Relaxed structures from a DFT study of cleavage through a sheet of Si on Al sites in the (111) plane of Al (Fm-3m); 3.63 Si per nm² or 1 per 4 primitive cells of the plane, neutral cell, cut between atomic planes 2.30 Å apart

They can include metastable forms, forms that only their symmetry keeps from distorting, and reference structures, such as a clean host or a free molecule. Many lattices were held, and may come from another functional. Learned potentials proposed many of the starting structures, and made any amorphous part.

A slab (27 Al and 1 Si atoms), relaxed in r2SCAN with the first 4 atoms held:
28
Lattice="5.6401 0 0 2.82 4.8844 0 0 0 26.3" pbc="T T F"
Al 1.407 0.812 13.158
Al 4.227 0.812 13.158
Al 2.817 3.254 13.158
Al 5.637 3.254 13.158
Al 1.407 0.812 6.208
Al 4.227 0.811 6.209
Al 2.817 3.254 6.209
Al 5.638 3.254 6.209
Al 2.817 1.625 8.534
Al 5.638 1.626 8.534
Al 4.227 4.069 8.534
Al 7.047 4.068 8.535
Al 4.227 2.44 10.835
Al 7.048 2.44 10.838
Al 5.637 4.882 10.838
Al 8.458 4.883 10.838
Al 2.815 1.626 15.473
Al 5.639 1.624 15.473
Al 4.229 4.07 15.473
Al 7.047 4.068 15.458
Al 4.227 2.44 17.761
Al 7.042 2.447 17.777
Al 2.814 4.874 17.777
Al 5.646 4.883 17.777
Si 1.407 0.812 19.944
Al 4.259 0.814 20.102
Al 2.804 3.226 20.102
Al 5.62 3.28 20.102

A periodic cell of the crystal with a sheet of the guest (Al27Si), relaxed in r2SCAN with its height free:
{"group": "R-3m", "cell": {"a": 5.64, "c": 48.107}, "sites": [["Al", "6c", 0, 0, 0.1428], ["Al", "6c", 0, 0, 0.2861], ["Al", "6c", 0, 0, 0.428], ["Al", "9e", 0, 0.5, 0], ["Al", "18h", 0.0001, 0.5, 0.8572], ["Al", "18h", 0.0002, 0.5001, 0.5717], ["Al", "18h", 0.0013, 0.5007, 0.7138], ["Si", "3a", 0, 0, 0]]}
